Relaxed structures from a DFT study of the aqueous cleavage of the B-O bond of B(OH)2-OSi(OH)3 (a cluster model of borosilicate glass) by water (helped by H3PO4); 3 further explicit waters

They can include metastable forms and fragments. Learned potentials proposed many of the starting structures.

The reactants' complex (1 B, 16 H, 14 O, 1 P and 1 Si atoms, singlet), relaxed in B3LYP-D4 in a continuum of water:
33
pbc="F F F"
O 1.215 -1.649 -1.039
Si 2.121 -0.421 -0.439
O 2.613 -0.635 1.091
O 3.513 -0.332 -1.291
O 1.198 0.905 -0.616
B 1.03 2.252 -0.468
O 1.989 2.988 0.181
O -0.076 2.862 -0.996
O -0.604 1.528 1.983
O -1.364 -1.421 -0.354
P -2.202 -0.238 -0.711
O -1.635 0.593 -1.909
O -2.458 0.757 0.452
O -3.65 -0.637 -1.219
O -1.101 -2.514 2.131
O -0.045 -0.714 -3.441
O 0.663 -0.665 2.924
H 0.26 -1.641 -0.764
H 1.93 -0.661 1.813
H 3.462 -0.229 -2.253
H 1.775 3.931 0.234
H -0.683 2.208 -1.395
H -4.165 -1.189 -0.605
H -0.135 0.758 2.4
H -0.993 2.028 2.718
H -1.008 0.09 -2.554
H -1.668 1.045 1.066
H -1.249 -2.166 1.219
H -0.729 -3.4 2.007
H 0.542 -1.152 -2.789
H 0.535 -0.131 -3.957
H 0.883 -0.742 3.865
H 0.033 -1.41 2.715

The products' complex (1 B, 16 H, 14 O, 1 P and 1 Si atoms, singlet), relaxed in B3LYP-D4 in a continuum of water:
33
pbc="F F F"
O -2.29 1.954 -1.029
Si -2.297 0.345 -1.428
O -1.242 0.004 -2.622
O -3.808 0.034 -1.965
O -1.908 -0.388 -0.034
B -0.234 1.058 2.597
O -1.136 2.02 2.986
O -0.316 -0.204 3.099
O 0.209 2.703 -0.49
O 1.66 -1.661 -1.636
P 2.127 -0.212 -1.199
O 2.302 -0.131 0.295
O 3.526 -0.059 -1.954
O 1.226 0.834 -1.825
O 1.37 -1.993 1.975
O 0.726 1.489 1.703
O -0.284 -2.536 -0.07
H -2.751 2.576 -1.615
H -0.297 0.241 -2.439
H -4.009 -0.834 -2.347
H -1.79 1.687 3.618
H 0.342 -0.853 2.747
H 0.693 1.984 -1.081
H -1.342 -1.203 -0.048
H 0.899 -2.036 -1.098
H 1.883 -1.395 1.373
H 4.23 -0.64 -1.617
H 2.012 -2.541 2.452
H -0.77 2.566 -0.664
H 1.317 0.807 1.282
H 0.371 2.361 0.458
H 0.238 -2.556 0.772
H -0.657 -3.422 -0.195

An intermediate (1 B, 16 H, 14 O, 1 P and 1 Si atoms, singlet), relaxed in B3LYP-D4 in a continuum of water:
33
pbc="F F F"
O 0.901 -0.513 2.132
Si 1.115 1.073 1.763
O 0.141 1.971 2.731
O 2.646 1.577 2.044
O 0.689 1.369 0.237
B -0.227 0.868 -0.748
O -1.663 0.75 -0.137
O -0.3 1.718 -1.904
O -2.219 2.702 1.47
O 1.949 -1.693 0.038
P 1.216 -1.504 -1.249
O 0.015 -0.522 -1.172
O 0.582 -2.839 -1.789
O 2.188 -1.026 -2.377
O 1.161 0.72 -3.95
O -1.312 -3.626 -0.186
O -1.643 -1.388 1.418
H -0.786 -1.172 1.858
H 0.253 1.951 3.694
H 3.38 1.131 1.596
H -1.771 -0.069 0.439
H -0.091 2.638 -1.687
H -1.938 1.553 0.425
H -1.421 2.611 2.037
H 1.32 -1.103 1.439
H -2.16 3.588 1.079
H -0.143 -3.208 -1.177
H 1.787 -0.381 -3.068
H 0.564 0.348 -4.618
H 0.572 1.152 -3.276
H -1.052 -4.371 0.377
H -1.453 -2.868 0.433
H -2.302 -1.438 2.128

An intermediate (1 B, 16 H, 14 O, 1 P and 1 Si atoms, singlet), relaxed in B3LYP-D4 in a continuum of water:
33
pbc="F F F"
O 3.301 0.75 -0.366
Si 1.994 -0.22 -0.186
O 2.312 -1.603 -0.968
O 1.714 -0.596 1.392
O 0.67 0.513 -0.819
B 0.146 1.855 -0.545
O -0.853 2.249 -1.525
O 1.225 2.758 -0.312
O -0.725 1.781 0.777
O -3.605 -1.734 -1.407
P -2.568 -0.726 -1.124
O -2.965 0.708 -1.627
O -2.224 -0.503 0.405
O -1.191 -1.105 -1.817
O 0.233 -3.365 -0.887
O 0.809 1.516 2.904
O -0.626 -2.17 1.475
H 3.073 1.697 -0.396
H 1.638 -2.327 -0.943
H 1.479 0.136 2.011
H -0.471 2.283 -2.415
H 0.935 3.677 -0.227
H -0.435 -0.508 -1.526
H -0.182 1.74 1.621
H -1.34 1.003 0.779
H -2.194 1.372 -1.608
H -1.606 -1.215 0.847
H -0.392 -2.842 -1.427
H 0.25 -4.255 -1.269
H 0.371 1.322 3.749
H 1.419 2.251 3.085
H 0.197 -1.645 1.595
H -0.391 -2.797 0.756

An intermediate (1 B, 16 H, 14 O, 1 P and 1 Si atoms, singlet), relaxed in B3LYP-D4 in a continuum of water:
33
pbc="F F F"
O -1.443 2.323 1.309
Si -0.984 0.847 1.799
O -1.742 0.514 3.205
O 0.665 0.94 2.011
O -1.333 -0.293 0.688
B -1.207 -1.77 0.886
O -1.907 -2.48 -0.205
O 0.24 -2.08 0.747
O 2.074 2.319 0.254
O -0.915 -2.05 -2.528
P 0.037 -0.804 -2.463
O 0.571 -0.405 -3.777
O -0.812 0.367 -1.802
O 1.177 -1.158 -1.429
O 3.284 0.592 -1.13
O -0.073 2.938 -1.048
O -1.748 -2.075 2.201
H -1.032 2.69 0.494
H -1.942 -0.444 3.275
H 1.139 0.113 2.198
H -2.865 -2.345 -0.16
H 0.414 -3.03 0.825
H 1.317 2.657 -0.336
H 1.608 1.806 0.986
H -1.365 -2.274 -1.625
H 2.613 1.618 -0.306
H -1.097 0.158 -0.854
H 2.603 -0.111 -1.255
H 0.846 -1.556 -0.524
H -0.171 3.699 -1.641
H -0.308 2.136 -1.566
H 4.02 0.169 -0.66
H -1.664 -3.011 2.429

An intermediate (1 B, 16 H, 14 O, 1 P and 1 Si atoms, singlet), relaxed in B3LYP-D4 in a continuum of water:
33
pbc="F F F"
O -1.36 1.512 -0.495
Si -1.623 -0.095 -0.783
O -1.324 -0.413 -2.328
O -3.118 -0.538 -0.378
O -0.535 -0.938 0.189
B -0.367 -0.686 1.763
O -0.777 -1.943 2.341
O -1.169 0.461 2.09
O 1.543 -1.796 -0.89
O 0.935 2.713 -1.085
P 2.193 1.919 -0.568
O 2.484 0.686 -1.352
O 3.378 2.943 -0.766
O 2.049 1.705 0.963
O -3.332 -2.404 1.487
O 1.033 -0.35 1.983
O 0.887 0.296 -3.559
H -1.393 1.69 0.469
H -0.488 -0.109 -2.796
H -3.256 -1.245 0.321
H -0.637 -1.957 3.299
H -2.031 0.207 2.448
H 2.092 -2.302 -0.27
H 0.325 -1.36 -0.259
H 0.047 2.281 -0.905
H -3.967 -2.17 2.181
H 3.289 3.797 -0.307
H -2.439 -2.314 1.908
H 2.01 -0.932 -1.029
H 1.621 -1.108 1.852
H 1.611 0.831 1.339
H 0.795 1.138 -4.032
H 1.525 0.478 -2.829
